Relaxed structures from a DFT study of a neutral As atom on Si's site in clean Si(001)-2×1, with its top layer of Ge

They can include metastable forms and reference structures, such as a clean host or a free molecule. Learned potentials proposed many of the starting structures, and made any amorphous part.

A slab (AsGe16H32Si207, net moment 1 μB), relaxed in r2SCAN+rVV10 with the first 64 atoms held:
256
Lattice="15.3748 0 0 0 15.3748 0 0 0 32.5" pbc="T T F"
H 1.133 1.922 6
H 2.711 1.922 6
H 4.977 1.922 6
H 6.554 1.922 6
H 8.82 1.922 6
H 10.398 1.922 6
H 12.664 1.922 6
H 14.242 1.922 6
H 1.133 5.766 6
H 2.711 5.766 6
H 4.977 5.766 6
H 6.554 5.766 6
H 8.82 5.766 6
H 10.398 5.766 6
H 12.664 5.766 6
H 14.242 5.766 6
H 1.133 9.609 6
H 2.711 9.609 6
H 4.977 9.609 6
H 6.554 9.609 6
H 8.82 9.609 6
H 10.398 9.609 6
H 12.664 9.609 6
H 14.242 9.609 6
H 1.133 13.453 6
H 2.711 13.453 6
H 4.977 13.453 6
H 6.554 13.453 6
H 8.82 13.453 6
H 10.398 13.453 6
H 12.664 13.453 6
H 14.242 13.453 6
Si 0 1.922 6.968
Si 3.844 1.922 6.968
Si 7.687 1.922 6.968
Si 11.531 1.922 6.968
Si 0 5.766 6.968
Si 3.844 5.766 6.968
Si 7.687 5.766 6.968
Si 11.531 5.766 6.968
Si 0 9.609 6.968
Si 3.844 9.609 6.968
Si 7.687 9.609 6.968
Si 11.531 9.609 6.968
Si 0 13.453 6.968
Si 3.844 13.453 6.968
Si 7.687 13.453 6.968
Si 11.531 13.453 6.968
Si 0 0 8.327
Si 3.844 0 8.327
Si 7.687 0 8.327
Si 11.531 0 8.327
Si 0 3.844 8.327
Si 3.844 3.844 8.327
Si 7.687 3.844 8.327
Si 11.531 3.844 8.327
Si 0 7.687 8.327
Si 3.844 7.687 8.327
Si 7.687 7.687 8.327
Si 11.531 7.687 8.327
Si 0 11.531 8.327
Si 3.844 11.531 8.327
Si 7.687 11.531 8.327
Si 11.531 11.531 8.327
Si 1.922 0 9.682
Si 5.766 -0.001 9.687
Si 9.609 -0.001 9.681
Si 13.453 0 9.688
Si 1.922 3.843 9.682
Si 5.765 3.843 9.686
Si 9.609 3.843 9.681
Si 13.453 3.843 9.687
Si 1.922 7.688 9.682
Si 5.766 7.688 9.686
Si 9.609 7.688 9.681
Si 13.453 7.688 9.687
Si 1.922 11.531 9.682
Si 5.765 11.532 9.687
Si 9.609 11.532 9.681
Si 13.452 11.531 9.688
Si 1.922 1.923 11.039
Si 5.764 1.922 11.047
Si 9.61 1.922 11.037
Si 13.453 1.923 11.049
Si 1.921 5.765 11.037
Si 5.764 5.765 11.045
Si 9.611 5.766 11.035
Si 13.454 5.766 11.047
Si 1.922 9.608 11.039
Si 5.764 9.61 11.047
Si 9.61 9.61 11.037
Si 13.453 9.608 11.049
Si 1.921 13.453 11.038
Si 5.765 13.453 11.048
Si 9.61 13.453 11.038
Si 13.454 13.453 11.048
Si 0.006 1.921 12.403
Si 3.839 1.921 12.404
Si 7.693 1.916 12.399
Si 11.524 1.921 12.403
Si 0.006 5.765 12.403
Si 3.838 5.766 12.4
Si 7.694 5.765 12.395
Si 11.525 5.766 12.4
Si 0.006 9.61 12.403
Si 3.839 9.61 12.404
Si 7.693 9.614 12.398
Si 11.524 9.611 12.403
Si 0.006 13.453 12.402
Si 3.837 13.453 12.401
Si 7.694 13.453 12.4
Si 11.526 13.453 12.401
Si 0.007 -0.001 13.761
Si 3.83 -0.001 13.762
Si 11.521 -0.001 13.762
Si 0.012 3.843 13.761
Si 3.832 3.847 13.762
Si 7.7 3.843 13.751
Si 11.53 3.846 13.761
Si 0.007 7.687 13.76
Si 3.827 7.685 13.762
Si 7.694 7.687 13.751
Si 11.525 7.685 13.761
Si 0.012 11.531 13.762
Si 3.835 11.532 13.762
Si 7.7 11.532 13.762
Si 11.527 11.533 13.762
Si 7.694 15.373 13.762
Si 1.923 3.841 15.143
Si 5.774 3.826 15.095
Si 9.608 3.825 15.134
Si 13.458 3.841 15.104
Si 1.916 7.69 15.143
Si 5.768 7.704 15.095
Si 9.601 7.706 15.133
Si 13.452 7.69 15.104
Si 1.924 11.533 15.141
Si 5.768 11.536 15.098
Si 9.614 11.536 15.138
Si 13.457 11.533 15.102
Si 1.917 15.373 15.142
Si 5.762 15.37 15.099
Si 9.607 15.37 15.138
Si 13.451 15.373 15.102
Si 5.713 5.765 16.42
Si 13.455 5.766 16.448
Si 1.919 1.919 16.51
Si 5.758 1.914 16.456
Si 9.618 1.913 16.512
Si 13.456 1.919 16.454
Si 1.917 5.765 16.504
Si 9.661 5.766 16.472
Si 1.918 9.612 16.509
Si 5.757 9.618 16.455
Si 9.617 9.618 16.511
Si 13.455 9.612 16.454
Si 1.92 13.453 16.511
Si 5.763 13.453 16.455
Si 9.611 13.453 16.512
Si 13.454 13.453 16.455
Si 3.867 1.915 17.843
Si 7.66 1.909 17.828
Si 11.566 1.915 17.844
Si 15.346 1.921 17.844
As 7.657 5.765 17.841
Si 15.344 5.764 17.847
Si 3.866 9.614 17.843
Si 7.658 9.624 17.825
Si 11.565 9.614 17.844
Si 15.345 9.612 17.844
Si 3.87 13.454 17.841
Si 7.658 13.451 17.838
Si 11.562 13.455 17.842
Si 15.345 13.452 17.843
Si 3.859 5.766 17.859
Si 11.573 5.768 17.86
Si 3.865 3.836 19.2
Si 7.635 3.79 19.246
Si 11.569 3.836 19.2
Si 15.314 3.842 19.204
Si 3.898 7.695 19.205
Si 7.665 7.741 19.238
Si 11.599 7.696 19.207
Si 15.346 7.689 19.199
Si 3.868 11.534 19.202
Si 7.626 11.534 19.211
Si 11.56 11.535 19.202
Si 15.312 11.533 19.206
Si 3.903 15.371 19.206
Si 7.661 15.37 19.206
Si 11.594 15.371 19.209
Si 15.347 15.373 19.201
Si 1.901 3.844 20.476
Si 9.614 3.852 20.484
Si 1.934 7.687 20.475
Si 9.642 7.68 20.483
Si 1.901 11.532 20.473
Si 9.594 11.534 20.472
Si 1.938 15.373 20.472
Si 9.628 15.373 20.474
Si 5.738 11.532 20.65
Si 5.788 15.373 20.649
Si 13.479 -0.001 20.653
Si 5.725 3.85 20.66
Si 13.434 3.844 20.655
Si 5.773 7.681 20.658
Si 13.482 7.688 20.656
Si 13.429 11.532 20.652
Si 1.921 1.92 21.808
Si 9.605 1.919 21.809
Si 1.921 5.766 21.811
Si 9.608 5.766 21.827
Si 1.919 9.61 21.808
Si 9.601 9.614 21.807
Si 1.922 13.453 21.812
Si 9.608 13.453 21.815
Si 5.77 1.917 22.041
Si 13.454 1.921 22.043
Si 13.453 5.766 22.045
Si 5.767 9.613 22.042
Si 13.45 9.612 22.043
Si 5.766 13.453 22.043
Si 13.453 13.453 22.045
Si 5.766 5.766 22.055
Si 3.764 1.798 23.299
Si 11.45 1.8 23.299
Si 0.081 2.047 23.304
Si 7.769 2.046 23.302
Si 0.08 5.636 23.306
Si 7.767 5.635 23.314
Si 3.76 5.897 23.307
Si 11.455 5.896 23.311
Si 3.761 9.481 23.299
Si 11.444 9.484 23.297
Si 0.078 9.735 23.304
Si 7.766 9.731 23.303
Si 0.08 13.322 23.306
Si 7.766 13.321 23.305
Si 3.766 13.584 23.303
Si 11.452 13.584 23.306
Ge 2.911 3.845 24.117
Ge 10.599 3.847 24.119
Ge 0.933 7.686 24.118
Ge 8.619 7.685 24.123
Ge 2.914 11.534 24.114
Ge 10.593 11.536 24.112
Ge 0.936 15.372 24.117
Ge 8.619 15.369 24.115
Ge 3.314 0.004 24.909
Ge 10.991 0.007 24.904
Ge 0.536 3.84 24.912
Ge 8.226 3.836 24.912
Ge 3.309 7.692 24.914
Ge 10.993 7.695 24.911
Ge 0.54 11.527 24.911
Ge 8.222 11.526 24.908

A slab (AsGe16H32Si207, net moment 1 μB), relaxed in r2SCAN+rVV10 with the first 64 atoms held:
256
Lattice="15.3748 0 0 0 15.3748 0 0 0 32.5" pbc="T T F"
H 1.133 1.922 6
H 2.711 1.922 6
H 4.977 1.922 6
H 6.554 1.922 6
H 8.82 1.922 6
H 10.398 1.922 6
H 12.664 1.922 6
H 14.242 1.922 6
H 1.133 5.766 6
H 2.711 5.766 6
H 4.977 5.766 6
H 6.554 5.766 6
H 8.82 5.766 6
H 10.398 5.766 6
H 12.664 5.766 6
H 14.242 5.766 6
H 1.133 9.609 6
H 2.711 9.609 6
H 4.977 9.609 6
H 6.554 9.609 6
H 8.82 9.609 6
H 10.398 9.609 6
H 12.664 9.609 6
H 14.242 9.609 6
H 1.133 13.453 6
H 2.711 13.453 6
H 4.977 13.453 6
H 6.554 13.453 6
H 8.82 13.453 6
H 10.398 13.453 6
H 12.664 13.453 6
H 14.242 13.453 6
Si 0 1.922 6.968
Si 3.844 1.922 6.968
Si 7.687 1.922 6.968
Si 11.531 1.922 6.968
Si 0 5.766 6.968
Si 3.844 5.766 6.968
Si 7.687 5.766 6.968
Si 11.531 5.766 6.968
Si 0 9.609 6.968
Si 3.844 9.609 6.968
Si 7.687 9.609 6.968
Si 11.531 9.609 6.968
Si 0 13.453 6.968
Si 3.844 13.453 6.968
Si 7.687 13.453 6.968
Si 11.531 13.453 6.968
Si 0 0 8.327
Si 3.844 0 8.327
Si 7.687 0 8.327
Si 11.531 0 8.327
Si 0 3.844 8.327
Si 3.844 3.844 8.327
Si 7.687 3.844 8.327
Si 11.531 3.844 8.327
Si 0 7.687 8.327
Si 3.844 7.687 8.327
Si 7.687 7.687 8.327
Si 11.531 7.687 8.327
Si 0 11.531 8.327
Si 3.844 11.531 8.327
Si 7.687 11.531 8.327
Si 11.531 11.531 8.327
Si 1.922 0 9.682
Si 5.766 0 9.686
Si 9.609 0 9.681
Si 13.453 0 9.687
Si 1.922 3.841 9.682
Si 5.768 3.838 9.688
Si 9.607 3.838 9.682
Si 13.453 3.841 9.688
Si 1.922 7.687 9.682
Si 5.766 7.687 9.683
Si 9.609 7.687 9.677
Si 13.453 7.687 9.688
Si 1.922 11.534 9.682
Si 5.768 11.537 9.688
Si 9.607 11.537 9.683
Si 13.453 11.534 9.688
Si 1.92 1.921 11.039
Si 9.612 1.919 11.042
Si 13.454 1.92 11.049
Si 1.917 5.765 11.036
Si 5.747 5.769 11.044
Si 9.627 5.769 11.034
Si 13.457 5.764 11.046
Si 1.917 9.61 11.036
Si 5.747 9.606 11.044
Si 9.627 9.605 11.034
Si 13.457 9.61 11.046
Si 1.92 13.454 11.039
Si 9.612 13.455 11.042
Si 13.454 13.454 11.05
Si 5.763 1.919 11.052
Si 5.763 13.456 11.052
Si 0.006 1.92 12.405
Si 3.835 1.919 12.404
Si 7.694 1.918 12.399
Si 11.528 1.919 12.404
Si 7.693 5.712 12.37
Si 0.006 5.763 12.406
Si 3.828 5.757 12.407
Si 11.534 5.757 12.407
Si 0.006 9.611 12.406
Si 3.829 9.618 12.407
Si 11.534 9.618 12.407
Si 7.693 9.663 12.371
Si 0.006 13.454 12.405
Si 3.835 13.457 12.404
Si 7.693 13.456 12.399
Si 11.528 13.456 12.404
Si 3.818 7.688 13.75
Si 11.533 7.687 13.75
Si 0.007 0 13.765
Si 3.829 0 13.767
Si 7.694 0 13.77
Si 11.521 0 13.767
Si 0.012 3.841 13.764
Si 3.831 3.838 13.766
Si 7.7 3.829 13.784
Si 11.53 3.837 13.767
Si 0.007 7.687 13.76
As 7.694 7.687 13.765
Si 0.012 11.533 13.764
Si 3.831 11.538 13.766
Si 7.7 11.545 13.784
Si 11.53 11.538 13.766
Si 1.917 0 15.146
Si 5.76 0 15.106
Si 9.608 0 15.145
Si 13.451 0 15.107
Si 1.922 3.841 15.148
Si 5.76 3.835 15.106
Si 9.621 3.835 15.147
Si 13.46 3.841 15.108
Si 5.709 7.688 15.147
Si 13.454 7.687 15.113
Si 1.922 11.534 15.147
Si 5.76 11.54 15.107
Si 9.621 11.54 15.147
Si 13.46 11.534 15.108
Si 1.915 7.687 15.152
Si 9.661 7.687 15.185
Si 1.921 1.92 16.515
Si 5.765 1.917 16.463
Si 9.61 1.917 16.52
Si 13.454 1.92 16.46
Si 5.772 5.747 16.467
Si 9.604 5.747 16.524
Si 1.92 5.763 16.514
Si 13.455 5.763 16.457
Si 1.92 9.612 16.513
Si 5.772 9.628 16.468
Si 9.603 9.627 16.523
Si 13.455 9.612 16.457
Si 1.921 13.455 16.515
Si 5.765 13.458 16.463
Si 9.61 13.458 16.52
Si 13.454 13.455 16.459
Si 3.871 1.92 17.847
Si 7.659 1.922 17.848
Si 11.562 1.92 17.847
Si 15.346 1.922 17.847
Si 3.868 5.77 17.847
Si 11.566 5.77 17.848
Si 15.346 5.764 17.848
Si 3.867 9.605 17.847
Si 11.565 9.605 17.847
Si 15.346 9.61 17.848
Si 3.871 13.455 17.847
Si 7.658 13.453 17.849
Si 11.563 13.455 17.846
Si 15.346 13.452 17.847
Si 7.658 5.764 17.859
Si 7.659 9.61 17.859
Si 3.905 0 19.21
Si 7.66 0 19.207
Si 11.593 0 19.21
Si 15.347 0 19.203
Si 3.873 3.843 19.202
Si 7.626 3.839 19.215
Si 11.556 3.843 19.203
Si 15.313 3.843 19.208
Si 3.906 7.687 19.212
Si 7.66 7.687 19.213
Si 11.592 7.687 19.212
Si 15.347 7.687 19.203
Si 3.873 11.532 19.202
Si 7.627 11.536 19.215
Si 11.557 11.532 19.202
Si 15.314 11.532 19.208
Si 1.939 0 20.474
Si 9.628 0 20.476
Si 1.905 3.846 20.472
Si 9.593 3.846 20.479
Si 1.938 7.687 20.475
Si 9.629 7.689 20.48
Si 1.905 11.529 20.472
Si 9.594 11.532 20.477
Si 5.789 -0.001 20.655
Si 13.478 0 20.653
Si 5.739 3.844 20.656
Si 13.428 3.845 20.652
Si 5.788 7.687 20.659
Si 13.479 7.688 20.655
Si 5.74 11.53 20.656
Si 13.428 11.529 20.651
Si 1.924 1.923 21.808
Si 9.608 1.921 21.811
Si 1.923 5.765 21.812
Si 9.608 5.767 21.817
Si 1.923 9.61 21.81
Si 9.609 9.611 21.813
Si 1.923 13.452 21.81
Si 9.609 13.454 21.814
Si 5.764 1.921 22.045
Si 13.452 1.922 22.042
Si 5.764 5.764 22.048
Si 13.453 5.766 22.044
Si 5.766 9.61 22.048
Si 13.452 9.61 22.044
Si 5.765 13.453 22.046
Si 13.452 13.452 22.042
Si 3.762 1.796 23.304
Si 11.452 1.794 23.302
Si 0.081 2.049 23.299
Si 7.767 2.044 23.304
Si 0.08 5.636 23.304
Si 7.765 5.634 23.309
Si 3.762 5.895 23.308
Si 11.452 5.897 23.306
Si 3.762 9.483 23.305
Si 11.451 9.484 23.305
Si 0.08 9.735 23.303
Si 7.769 9.733 23.305
Si 0.08 13.321 23.301
Si 7.767 13.321 23.306
Si 3.763 13.582 23.305
Si 11.452 13.583 23.305
Ge 2.911 3.845 24.12
Ge 10.596 3.845 24.108
Ge 0.933 7.685 24.116
Ge 8.62 7.683 24.119
Ge 2.909 11.533 24.117
Ge 10.597 11.534 24.117
Ge 0.931 15.372 24.113
Ge 8.62 15.37 24.119
Ge 3.304 0.002 24.91
Ge 10.995 0.003 24.911
Ge 0.534 3.84 24.909
Ge 8.226 3.837 24.909
Ge 3.307 7.69 24.913
Ge 10.994 7.691 24.913
Ge 0.534 11.529 24.91
Ge 8.223 11.527 24.912
